Relaxed structures from a DFT study of these cases:
- a 2-atom Rh cluster on β-Si3N4(0001) with 6.0 Si-H and 6.0 NH per nm²
- a single Rh adatom on β-Si3N4(0001) with 6.0 Si-H and 6.0 NH per nm²
- a 3-atom Rh cluster on β-Si3N4(0001) with 6.0 Si-H and 6.0 NH per nm²

They can include metastable forms and reference structures, such as a clean host or a free molecule. Learned potentials proposed many of the starting structures, and made any amorphous part.

A slab (H36N60RhSi45, net moment 1 μB), relaxed in r2SCAN+rVV10 with the first 60 atoms held:
142
Lattice="13.1581 0 0 -6.5791 11.3953 0 0 0 26.7" pbc="T T F"
H 10.907 0.976 2
H 6.859 1.36 2
H 1.971 1.461 2
H 4.328 4.775 2
H 0.28 5.159 2
H 8.55 5.26 2
H -2.251 8.573 2
H 6.859 8.957 2
H 1.971 9.058 2
H 4.547 1.866 2.36
H -0.658 2.726 2.36
H 9.269 3.005 2.36
H -2.032 5.664 2.36
H 5.922 6.525 2.36
H 2.69 6.803 2.36
H 4.547 9.463 2.36
H -0.657 10.323 2.36
H -3.889 10.601 2.36
N 8.772 0 3.197
Si 10.487 0.212 3.197
Si 7.731 1.379 3.197
Si 1.52 2.207 3.197
N -0.204 2.392 3.197
N 4.609 2.426 3.197
N 8.752 2.779 3.197
N 2.193 3.798 3.197
Si 3.908 4.011 3.197
Si 1.152 5.177 3.197
Si 8.099 6.006 3.197
N -1.97 6.225 3.197
N 6.376 6.19 3.197
N 2.173 6.577 3.197
N -4.386 7.597 3.197
Si -2.672 7.809 3.197
Si 7.731 8.975 3.197
Si 1.52 9.804 3.197
N -0.204 9.989 3.197
N 4.609 10.023 3.197
N -4.406 10.375 3.197
N 4.386 0 4.649
N 10.985 1.02 4.649
N 1.97 1.372 4.649
N 6.782 1.406 4.649
Si 5.059 1.591 4.649
Si -1.152 2.42 4.649
Si 9.251 3.586 4.649
N -2.193 3.798 4.649
N 4.406 4.818 4.649
N 0.203 5.205 4.649
N 8.549 5.171 4.649
Si -1.52 5.39 4.649
Si 5.427 6.218 4.649
Si 2.672 7.384 4.649
N 4.386 7.597 4.649
N -2.173 8.617 4.649
N 1.97 8.969 4.649
N 6.782 9.003 4.649
Si 5.059 9.188 4.649
Si -1.152 10.017 4.649
Si -3.908 11.183 4.649
Si 10.49 0.198 6.097
Si 7.742 1.381 6.093
Si 1.507 2.213 6.093
N -0.219 2.399 6.107
N 4.617 2.416 6.104
N 8.762 2.788 6.101
N 2.19 3.801 6.116
Si 3.907 4 6.092
Si 1.163 5.192 6.095
Si 8.091 6.006 6.096
N -1.961 6.21 6.105
N 6.362 6.186 6.102
N 2.192 6.587 6.106
N -4.385 7.594 6.111
Si -2.669 7.798 6.094
Si 7.74 8.98 6.093
Si 1.504 9.808 6.097
N -0.222 9.994 6.099
N 4.619 10.006 6.105
N -4.404 10.389 6.102
N 2.196 11.392 6.108
N 10.97 1.012 7.539
N 1.982 1.397 7.534
N 6.794 1.377 7.529
N 4.383 4.819 7.537
N 0.22 5.223 7.547
N 8.558 5.18 7.536
N -2.194 8.616 7.533
N 1.954 8.975 7.529
N 6.795 8.979 7.533
Si 5.083 1.578 7.56
Si -1.164 2.401 7.572
Si 9.24 3.589 7.572
Si -1.507 5.391 7.573
Si 5.426 6.201 7.566
Si 2.669 7.423 7.562
Si 5.083 9.188 7.572
Si -1.168 10.008 7.56
Si -3.923 11.2 7.565
N 4.374 0.001 7.662
N -2.193 3.798 7.684
N 4.391 7.592 7.685
N 8.702 2.71 8.945
N -0.163 10.012 8.938
Si 10.47 0.233 9.011
Si 7.705 1.306 9.006
Si 1.563 2.201 9.007
N -0.139 2.383 8.952
N 4.618 2.471 8.955
Si 3.92 4.021 9
Si 1.128 5.141 9.012
Si 8.143 5.992 9.008
N 6.435 6.159 8.955
N -1.974 6.291 8.96
N 2.194 6.545 9.02
Si -2.684 7.854 9.008
Si 7.7 8.945 9.01
N 4.621 10.078 8.96
N -4.464 10.342 8.952
Si 1.541 9.738 9.072
N 2.209 3.806 9.154
N -4.386 7.595 9.157
N 2.197 11.354 9.153
H 3.062 6.304 9.497
H 4.615 1.927 9.807
H -0.613 2.616 9.815
H 9.211 2.936 9.791
H -2.071 5.723 9.792
H 5.997 6.541 9.783
H 4.448 9.494 9.772
H -0.628 10.242 9.805
H -3.956 10.577 9.795
H 10.938 1.035 10.166
H 6.79 1.341 10.167
H 2.006 1.41 10.175
H 4.373 4.833 10.159
H 0.219 5.185 10.176
H 8.593 5.188 10.166
H -2.213 8.643 10.168
H 6.786 8.953 10.171
Rh 1.816 8.171 10.583
H 1.601 9.325 11.633

A slab (H36N60RhSi45, net moment 1 μB), relaxed in PBEsol with the first 60 atoms held:
142
Lattice="13.1581 0 0 -6.5791 11.3953 0 0 0 26.7" pbc="T T F"
H 10.907 0.976 2
H 6.859 1.36 2
H 1.971 1.461 2
H 4.328 4.775 2
H 0.28 5.159 2
H 8.55 5.26 2
H -2.251 8.573 2
H 6.859 8.957 2
H 1.971 9.058 2
H 4.547 1.866 2.36
H -0.658 2.726 2.36
H 9.269 3.005 2.36
H -2.032 5.664 2.36
H 5.922 6.525 2.36
H 2.69 6.803 2.36
H 4.547 9.463 2.36
H -0.657 10.323 2.36
H -3.889 10.601 2.36
N 8.772 0 3.197
Si 10.487 0.212 3.197
Si 7.731 1.379 3.197
Si 1.52 2.207 3.197
N -0.204 2.392 3.197
N 4.609 2.426 3.197
N 8.752 2.779 3.197
N 2.193 3.798 3.197
Si 3.908 4.011 3.197
Si 1.152 5.177 3.197
Si 8.099 6.006 3.197
N -1.97 6.225 3.197
N 6.376 6.19 3.197
N 2.173 6.577 3.197
N -4.386 7.597 3.197
Si -2.672 7.809 3.197
Si 7.731 8.975 3.197
Si 1.52 9.804 3.197
N -0.204 9.989 3.197
N 4.609 10.023 3.197
N -4.406 10.375 3.197
N 4.386 0 4.649
N 10.985 1.02 4.649
N 1.97 1.372 4.649
N 6.782 1.406 4.649
Si 5.059 1.591 4.649
Si -1.152 2.42 4.649
Si 9.251 3.586 4.649
N -2.193 3.798 4.649
N 4.406 4.818 4.649
N 0.203 5.205 4.649
N 8.549 5.171 4.649
Si -1.52 5.39 4.649
Si 5.427 6.218 4.649
Si 2.672 7.384 4.649
N 4.386 7.597 4.649
N -2.173 8.617 4.649
N 1.97 8.969 4.649
N 6.782 9.003 4.649
Si 5.059 9.188 4.649
Si -1.152 10.017 4.649
Si -3.908 11.183 4.649
Si 10.492 0.203 6.104
Si 7.738 1.378 6.1
Si 1.512 2.211 6.1
N -0.217 2.402 6.112
N 4.614 2.417 6.11
N 8.763 2.785 6.107
N 2.19 3.802 6.127
Si 3.907 4.006 6.099
Si 1.157 5.191 6.102
Si 8.096 6.003 6.103
N -1.966 6.211 6.11
N 6.365 6.189 6.107
N 2.194 6.585 6.113
N 8.772 7.594 6.125
Si -2.669 7.803 6.101
Si 7.734 8.978 6.101
Si 1.509 9.806 6.103
N -0.22 9.997 6.105
N 4.616 10.006 6.11
N -4.403 10.386 6.107
N 2.197 11.392 6.12
N 1.983 1.391 7.545
N 6.789 1.377 7.54
N 4.388 4.823 7.548
N 8.558 5.173 7.547
N -2.189 8.619 7.544
N 1.954 8.972 7.54
N 6.789 8.983 7.545
N 10.979 1.013 7.55
Si 5.074 1.584 7.573
Si -1.154 2.406 7.584
Si 9.24 3.577 7.585
N 0.213 5.226 7.557
Si -1.518 5.396 7.586
Si 5.436 6.207 7.579
Si 2.667 7.415 7.58
Si 5.071 9.194 7.587
Si -1.158 10.013 7.574
Si -3.923 11.189 7.579
N 4.374 0.001 7.685
N -2.193 3.797 7.705
N 4.391 7.592 7.706
Si 10.472 0.246 9.03
Si 7.693 1.298 9.026
Si 1.574 2.196 9.026
N -0.133 2.391 8.974
N 4.614 2.474 8.979
N 8.703 2.7 8.967
Si 3.921 4.034 9.018
Si 1.113 5.135 9.032
Si 8.154 5.985 9.027
N 6.44 6.163 8.979
N -1.984 6.292 8.981
Si -2.685 7.866 9.027
Si 7.687 8.94 9.031
N -0.155 10.015 8.963
N 4.61 10.076 8.988
N -4.463 10.336 8.975
N 2.198 6.537 9.051
Si 1.555 9.729 9.092
N 2.21 3.808 9.188
N 8.771 7.596 9.193
N 2.197 11.353 9.188
H 3.088 6.258 9.496
H 4.591 1.912 9.831
H -0.614 2.642 9.838
H 9.238 2.914 9.811
H -2.104 5.71 9.812
H 6.004 6.587 9.8
H 4.352 9.466 9.772
H -0.626 10.259 9.835
H -3.933 10.562 9.818
H 10.955 1.069 10.181
H 6.757 1.338 10.187
H 2.023 1.384 10.194
H 4.383 4.873 10.171
H 0.182 5.189 10.194
H 8.613 5.16 10.184
H -2.197 8.669 10.188
H 6.751 8.953 10.191
Rh 1.847 8.147 10.565
H 1.645 9.306 11.612

A slab (H36N60RhSi45, net moment 1 μB), relaxed in rev-vdW-DF2 with the first 60 atoms held:
142
Lattice="13.1581 0 0 -6.5791 11.3953 0 0 0 26.7" pbc="T T F"
H 10.907 0.976 2
H 6.859 1.36 2
H 1.971 1.461 2
H 4.328 4.775 2
H 0.28 5.159 2
H 8.55 5.26 2
H -2.251 8.573 2
H 6.859 8.957 2
H 1.971 9.058 2
H 4.547 1.866 2.36
H -0.658 2.726 2.36
H 9.269 3.005 2.36
H -2.032 5.664 2.36
H 5.922 6.525 2.36
H 2.69 6.803 2.36
H 4.547 9.463 2.36
H -0.657 10.323 2.36
H -3.889 10.601 2.36
N 8.772 0 3.197
Si 10.487 0.212 3.197
Si 7.731 1.379 3.197
Si 1.52 2.207 3.197
N -0.204 2.392 3.197
N 4.609 2.426 3.197
N 8.752 2.779 3.197
N 2.193 3.798 3.197
Si 3.908 4.011 3.197
Si 1.152 5.177 3.197
Si 8.099 6.006 3.197
N -1.97 6.225 3.197
N 6.376 6.19 3.197
N 2.173 6.577 3.197
N -4.386 7.597 3.197
Si -2.672 7.809 3.197
Si 7.731 8.975 3.197
Si 1.52 9.804 3.197
N -0.204 9.989 3.197
N 4.609 10.023 3.197
N -4.406 10.375 3.197
N 4.386 0 4.649
N 10.985 1.02 4.649
N 1.97 1.372 4.649
N 6.782 1.406 4.649
Si 5.059 1.591 4.649
Si -1.152 2.42 4.649
Si 9.251 3.586 4.649
N -2.193 3.798 4.649
N 4.406 4.818 4.649
N 0.203 5.205 4.649
N 8.549 5.171 4.649
Si -1.52 5.39 4.649
Si 5.427 6.218 4.649
Si 2.672 7.384 4.649
N 4.386 7.597 4.649
N -2.173 8.617 4.649
N 1.97 8.969 4.649
N 6.782 9.003 4.649
Si 5.059 9.188 4.649
Si -1.152 10.017 4.649
Si -3.908 11.183 4.649
Si 10.493 0.203 6.111
Si 7.736 1.38 6.107
Si 1.511 2.208 6.108
N -0.219 2.401 6.117
N 4.617 2.416 6.116
N 8.762 2.788 6.113
N 2.19 3.802 6.131
Si 3.909 4.006 6.107
Si 1.156 5.192 6.109
Si 8.095 6.002 6.11
N -1.962 6.21 6.116
N 6.363 6.186 6.113
N 2.193 6.587 6.117
N -4.385 7.594 6.127
Si -2.667 7.803 6.109
Si 7.733 8.98 6.108
Si 1.508 9.804 6.11
N -0.222 9.993 6.11
N 4.618 10.005 6.116
N -4.404 10.39 6.114
N 2.197 11.392 6.125
N 10.977 1.008 7.565
N 1.979 1.396 7.561
N 6.794 1.383 7.555
Si 5.078 1.585 7.583
Si -1.156 2.403 7.595
Si 9.239 3.583 7.594
N 4.387 4.817 7.563
N 0.22 5.23 7.572
N 8.555 5.178 7.561
Si -1.512 5.397 7.596
Si 5.434 6.203 7.589
Si 2.666 7.416 7.586
N -2.19 8.614 7.559
N 1.949 8.973 7.555
N 6.795 8.982 7.56
Si 5.077 9.193 7.595
Si -1.162 10.01 7.582
Si -3.927 11.194 7.589
N 4.373 0.001 7.686
N -2.192 3.798 7.708
N 4.391 7.592 7.709
Si 7.696 1.308 9.049
Si 1.568 2.196 9.049
N -0.14 2.389 8.992
N 4.617 2.468 8.995
N 8.704 2.712 8.985
Si 3.926 4.031 9.043
Si 8.149 5.984 9.05
N 6.434 6.16 8.995
N -1.976 6.289 8.999
N -0.165 10.015 8.979
N 4.619 10.073 9.002
N -4.462 10.343 8.992
Si 10.478 0.242 9.054
Si 1.117 5.144 9.055
N 2.194 6.552 9.065
Si -2.679 7.863 9.051
Si 7.69 8.946 9.053
Si 1.546 9.733 9.109
N 2.21 3.81 9.202
N -4.386 7.596 9.205
N 2.198 11.356 9.199
H 3.072 6.306 9.541
H 4.605 1.908 9.848
H 9.226 2.942 9.832
H -2.073 5.71 9.834
H 5.988 6.554 9.824
H 4.429 9.474 9.811
H -0.639 10.269 9.846
H -3.942 10.582 9.837
H -0.623 2.642 9.854
H 10.956 1.052 10.209
H 6.773 1.344 10.214
H 2.014 1.395 10.22
H 4.387 4.852 10.202
H 0.193 5.188 10.217
H 8.602 5.17 10.21
H -2.199 8.658 10.213
H 6.765 8.956 10.216
Rh 1.823 8.176 10.636
H 1.598 9.334 11.693

A slab (H36N60Rh2Si45, net moment 2 μB), relaxed in r2SCAN+rVV10 with the first 60 atoms held:
143
Lattice="13.1581 0 0 -6.5791 11.3953 0 0 0 26.7" pbc="T T F"
H 10.907 0.976 2
H 6.859 1.36 2
H 1.971 1.461 2
H 4.328 4.775 2
H 0.28 5.159 2
H 8.55 5.26 2
H -2.251 8.573 2
H 6.859 8.957 2
H 1.971 9.058 2
H 4.547 1.866 2.36
H -0.658 2.726 2.36
H 9.269 3.005 2.36
H -2.032 5.664 2.36
H 5.922 6.525 2.36
H 2.69 6.803 2.36
H 4.547 9.463 2.36
H -0.657 10.323 2.36
H -3.889 10.601 2.36
N 8.772 0 3.197
Si 10.487 0.212 3.197
Si 7.731 1.379 3.197
Si 1.52 2.207 3.197
N -0.204 2.392 3.197
N 4.609 2.426 3.197
N 8.752 2.779 3.197
N 2.193 3.798 3.197
Si 3.908 4.011 3.197
Si 1.152 5.177 3.197
Si 8.099 6.006 3.197
N -1.97 6.225 3.197
N 6.376 6.19 3.197
N 2.173 6.577 3.197
N -4.386 7.597 3.197
Si -2.672 7.809 3.197
Si 7.731 8.975 3.197
Si 1.52 9.804 3.197
N -0.204 9.989 3.197
N 4.609 10.023 3.197
N -4.406 10.375 3.197
N 4.386 0 4.649
N 10.985 1.02 4.649
N 1.97 1.372 4.649
N 6.782 1.406 4.649
Si 5.059 1.591 4.649
Si -1.152 2.42 4.649
Si 9.251 3.586 4.649
N -2.193 3.798 4.649
N 4.406 4.818 4.649
N 0.203 5.205 4.649
N 8.549 5.171 4.649
Si -1.52 5.39 4.649
Si 5.427 6.218 4.649
Si 2.672 7.384 4.649
N 4.386 7.597 4.649
N -2.173 8.617 4.649
N 1.97 8.969 4.649
N 6.782 9.003 4.649
Si 5.059 9.188 4.649
Si -1.152 10.017 4.649
Si -3.908 11.183 4.649
N 8.77 0.003 6.11
Si 10.486 0.21 6.097
Si 7.744 1.393 6.101
Si 1.513 2.217 6.092
N -0.214 2.393 6.102
N 4.599 2.397 6.093
N 8.77 2.796 6.101
N 2.198 3.805 6.115
Si 3.916 3.99 6.099
Si 1.167 5.193 6.098
Si 8.079 6.008 6.095
N -1.955 6.213 6.107
N 6.354 6.207 6.11
N 2.19 6.597 6.111
N 8.764 7.596 6.117
Si -2.674 7.794 6.091
Si 7.728 8.982 6.097
Si 1.508 9.811 6.097
N -0.221 9.981 6.103
N 4.612 10.014 6.1
N -4.411 10.387 6.101
N 10.955 1.037 7.532
N 1.994 1.402 7.536
N 6.791 1.423 7.53
Si 5.089 1.535 7.521
N 4.437 4.773 7.544
N 8.523 5.179 7.547
N -2.213 8.604 7.536
N 1.964 9.002 7.547
N 6.778 8.99 7.546
Si -1.159 2.412 7.564
Si 9.268 3.606 7.559
N 0.242 5.199 7.553
Si -1.476 5.4 7.573
Si 5.391 6.2 7.564
Si 2.652 7.419 7.582
Si 5.054 9.213 7.575
Si -1.166 9.975 7.565
Si -3.924 11.199 7.555
N -2.202 11.361 7.639
N -2.171 3.818 7.653
N 4.383 7.607 7.689
N -0.13 2.402 8.947
N 8.799 2.73 8.935
N 4.535 10.12 8.941
Si 10.399 0.302 9.01
Si 1.568 2.224 9.006
N 4.533 2.318 8.968
Si 1.176 5.144 9.022
Si 8.136 5.999 9.014
N 6.379 6.211 9.035
N -1.988 6.284 8.957
N 2.148 6.551 8.97
Si -2.694 7.844 9.013
Si 7.702 8.978 9.006
Si 1.531 9.833 9.019
N -0.18 9.951 8.962
N -4.453 10.356 8.957
Si 7.625 1.469 9.094
Si 4.011 4.021 9.083
N 8.69 0.058 9.172
N 2.272 3.803 9.18
N 8.746 7.604 9.156
H 3.909 1.692 9.47
H 6.13 7.062 9.541
H -0.595 2.692 9.797
H 9.143 3.1 9.811
H -1.963 5.748 9.815
H 2.717 6.734 9.789
H 4.437 9.558 9.779
H -0.615 10.385 9.769
H -3.925 10.571 9.792
H 10.914 1.064 10.168
H 2.015 1.401 10.157
H 0.25 5.137 10.176
H 8.547 5.191 10.181
H -2.243 8.63 10.179
H 1.998 9.031 10.171
H 6.77 8.972 10.161
Rh 6.079 2.367 10.525
Rh 5.5 4.79 10.515
H 7.327 1.496 11.042
H 4.856 3.826 11.638

A slab (H36N60Rh2Si45), relaxed in r2SCAN+rVV10 with the first 60 atoms held:
143
Lattice="13.1581 0 0 -6.5791 11.3953 0 0 0 26.7" pbc="T T F"
H 10.907 0.976 2
H 6.859 1.36 2
H 1.971 1.461 2
H 4.328 4.775 2
H 0.28 5.159 2
H 8.55 5.26 2
H -2.251 8.573 2
H 6.859 8.957 2
H 1.971 9.058 2
H 4.547 1.866 2.36
H -0.658 2.726 2.36
H 9.269 3.005 2.36
H -2.032 5.664 2.36
H 5.922 6.525 2.36
H 2.69 6.803 2.36
H 4.547 9.463 2.36
H -0.657 10.323 2.36
H -3.889 10.601 2.36
N 8.772 0 3.197
Si 10.487 0.212 3.197
Si 7.731 1.379 3.197
Si 1.52 2.207 3.197
N -0.204 2.392 3.197
N 4.609 2.426 3.197
N 8.752 2.779 3.197
N 2.193 3.798 3.197
Si 3.908 4.011 3.197
Si 1.152 5.177 3.197
Si 8.099 6.006 3.197
N -1.97 6.225 3.197
N 6.376 6.19 3.197
N 2.173 6.577 3.197
N -4.386 7.597 3.197
Si -2.672 7.809 3.197
Si 7.731 8.975 3.197
Si 1.52 9.804 3.197
N -0.204 9.989 3.197
N 4.609 10.023 3.197
N -4.406 10.375 3.197
N 4.386 0 4.649
N 10.985 1.02 4.649
N 1.97 1.372 4.649
N 6.782 1.406 4.649
Si 5.059 1.591 4.649
Si -1.152 2.42 4.649
Si 9.251 3.586 4.649
N -2.193 3.798 4.649
N 4.406 4.818 4.649
N 0.203 5.205 4.649
N 8.549 5.171 4.649
Si -1.52 5.39 4.649
Si 5.427 6.218 4.649
Si 2.672 7.384 4.649
N 4.386 7.597 4.649
N -2.173 8.617 4.649
N 1.97 8.969 4.649
N 6.782 9.003 4.649
Si 5.059 9.188 4.649
Si -1.152 10.017 4.649
Si -3.908 11.183 4.649
Si 10.497 0.193 6.096
Si 7.747 1.383 6.092
Si 1.501 2.219 6.093
N -0.226 2.399 6.099
N 4.627 2.416 6.103
N 8.758 2.795 6.107
N 2.193 3.8 6.113
Si 3.911 3.998 6.1
Si 1.156 5.181 6.096
Si 8.077 6.011 6.098
N -1.961 6.22 6.104
N 6.349 6.191 6.11
N 2.178 6.586 6.1
N 8.764 7.597 6.112
Si -2.679 7.801 6.092
Si 7.741 8.989 6.1
Si 1.517 9.801 6.097
N -0.211 9.977 6.102
N 4.609 9.997 6.11
N -4.377 10.38 6.097
N 2.201 11.39 6.117
N 10.996 0.994 7.547
N 1.959 1.379 7.514
N 6.812 1.379 7.534
N 0.209 5.175 7.534
N 8.538 5.204 7.549
N -2.22 8.634 7.536
N 1.977 8.969 7.546
N 6.805 9.049 7.542
Si -3.88 11.24 7.519
N 4.412 0.01 7.647
Si 5.103 1.601 7.567
Si -1.177 2.425 7.558
Si 9.223 3.618 7.573
N 4.382 4.797 7.551
Si -1.505 5.391 7.566
Si 5.409 6.186 7.584
Si 2.654 7.368 7.576
Si 5.094 9.168 7.569
Si -1.159 10 7.556
N 10.942 3.809 7.661
N 4.379 7.59 7.691
N -0.173 2.473 8.929
N -2.002 6.292 8.947
N 2.133 6.461 8.943
Si 10.48 0.249 9.018
Si 7.713 1.342 9.013
N 4.64 2.468 8.964
N 8.71 2.734 8.955
Si 3.886 4.005 9.027
Si 1.126 5.055 9.009
Si 8.122 6.045 9.016
N 6.417 6.186 8.969
Si -2.706 7.849 9.006
Si 1.532 9.783 9.005
N -0.163 9.963 8.956
N 4.586 10.018 9.035
N -4.328 10.398 9
Si 1.511 2.064 9.071
Si 7.642 9.03 9.1
N 2.189 3.692 9.197
N -4.419 7.662 9.165
N 2.203 11.372 9.156
H 3.964 9.379 9.532
H -3.471 10.184 9.512
H 4.426 1.859 9.748
H -0.631 2.793 9.771
H 9.157 3.026 9.815
H -2.024 5.747 9.799
H 2.685 6.646 9.772
H 5.997 6.654 9.766
H -0.613 10.322 9.789
H 10.966 1.023 10.18
H 6.808 1.343 10.179
H 4.346 4.819 10.173
H 0.2 5.116 10.163
H 8.597 5.247 10.169
H -2.224 8.653 10.156
H 2.001 8.974 10.159
Rh 1.419 0.257 10.401
Rh 6.241 9.83 10.551
H 2.718 1.138 10.717
H 7.36 9.602 11.645

A slab (H36N60Rh2Si45), relaxed in PBEsol with the first 60 atoms held:
143
Lattice="13.1581 0 0 -6.5791 11.3953 0 0 0 26.7" pbc="T T F"
H 10.907 0.976 2
H 6.859 1.36 2
H 1.971 1.461 2
H 4.328 4.775 2
H 0.28 5.159 2
H 8.55 5.26 2
H -2.251 8.573 2
H 6.859 8.957 2
H 1.971 9.058 2
H 4.547 1.866 2.36
H -0.658 2.726 2.36
H 9.269 3.005 2.36
H -2.032 5.664 2.36
H 5.922 6.525 2.36
H 2.69 6.803 2.36
H 4.547 9.463 2.36
H -0.657 10.323 2.36
H -3.889 10.601 2.36
N 8.772 0 3.197
Si 10.487 0.212 3.197
Si 7.731 1.379 3.197
Si 1.52 2.207 3.197
N -0.204 2.392 3.197
N 4.609 2.426 3.197
N 8.752 2.779 3.197
N 2.193 3.798 3.197
Si 3.908 4.011 3.197
Si 1.152 5.177 3.197
Si 8.099 6.006 3.197
N -1.97 6.225 3.197
N 6.376 6.19 3.197
N 2.173 6.577 3.197
N -4.386 7.597 3.197
Si -2.672 7.809 3.197
Si 7.731 8.975 3.197
Si 1.52 9.804 3.197
N -0.204 9.989 3.197
N 4.609 10.023 3.197
N -4.406 10.375 3.197
N 4.386 0 4.649
N 10.985 1.02 4.649
N 1.97 1.372 4.649
N 6.782 1.406 4.649
Si 5.059 1.591 4.649
Si -1.152 2.42 4.649
Si 9.251 3.586 4.649
N -2.193 3.798 4.649
N 4.406 4.818 4.649
N 0.203 5.205 4.649
N 8.549 5.171 4.649
Si -1.52 5.39 4.649
Si 5.427 6.218 4.649
Si 2.672 7.384 4.649
N 4.386 7.597 4.649
N -2.173 8.617 4.649
N 1.97 8.969 4.649
N 6.782 9.003 4.649
Si 5.059 9.188 4.649
Si -1.152 10.017 4.649
Si -3.908 11.183 4.649
Si 10.498 0.198 6.104
Si 7.742 1.381 6.099
Si 1.506 2.217 6.099
N -0.223 2.403 6.105
N 4.625 2.416 6.108
N 8.759 2.792 6.112
N 2.194 3.801 6.122
Si 3.913 4.003 6.107
Si 1.152 5.179 6.102
Si 8.08 6.007 6.104
N -1.963 6.222 6.109
N 6.351 6.193 6.116
N 2.179 6.583 6.104
N 8.763 7.596 6.123
Si -2.68 7.807 6.099
Si 7.737 8.986 6.106
Si 1.522 9.797 6.105
N -0.209 9.977 6.107
N 4.605 9.996 6.117
N -4.375 10.376 6.103
N 2.201 11.39 6.129
N 1.959 1.377 7.526
N 6.807 1.383 7.546
N 0.203 5.177 7.544
N -2.22 8.641 7.546
Si -3.88 11.233 7.532
N 11.004 0.998 7.558
Si 5.094 1.609 7.582
Si -1.167 2.432 7.571
Si 9.222 3.608 7.587
N 4.391 4.797 7.563
N 8.536 5.199 7.561
Si -1.514 5.397 7.578
Si 5.419 6.19 7.599
Si 2.654 7.354 7.59
N 1.98 8.961 7.556
N 6.8 9.047 7.552
Si 5.085 9.171 7.584
Si -1.15 10.006 7.569
N 4.412 0.01 7.667
N 10.941 3.811 7.681
N 4.378 7.588 7.712
Si 10.483 0.265 9.038
Si 7.702 1.335 9.033
N -0.167 2.485 8.952
N 4.632 2.465 8.992
N 8.713 2.726 8.978
Si 3.886 4.015 9.047
Si 1.114 5.039 9.027
Si 8.133 6.042 9.034
N 6.422 6.195 8.995
N -2.011 6.297 8.968
N 2.135 6.445 8.964
Si -2.707 7.864 9.024
Si 1.543 9.775 9.022
N -0.158 9.963 8.98
N -4.328 10.398 9.028
Si 1.519 2.051 9.096
Si 7.629 9.032 9.116
N 4.579 10.017 9.064
N 2.189 3.685 9.234
N -4.422 7.669 9.199
N 2.204 11.37 9.188
H 3.919 9.377 9.537
H -3.456 10.16 9.528
H 4.352 1.836 9.754
H -0.627 2.83 9.795
H 9.173 3.02 9.841
H -2.051 5.736 9.821
H 2.723 6.606 9.785
H 6.012 6.719 9.776
H -0.607 10.359 9.808
H 10.984 1.05 10.202
H 6.776 1.34 10.199
H 4.358 4.851 10.19
H 0.165 5.11 10.179
H 8.619 5.227 10.187
H -2.213 8.691 10.17
H 2.031 8.945 10.171
Rh 1.406 0.237 10.406
Rh 6.212 9.857 10.534
H 2.703 1.137 10.712
H 7.346 9.645 11.629
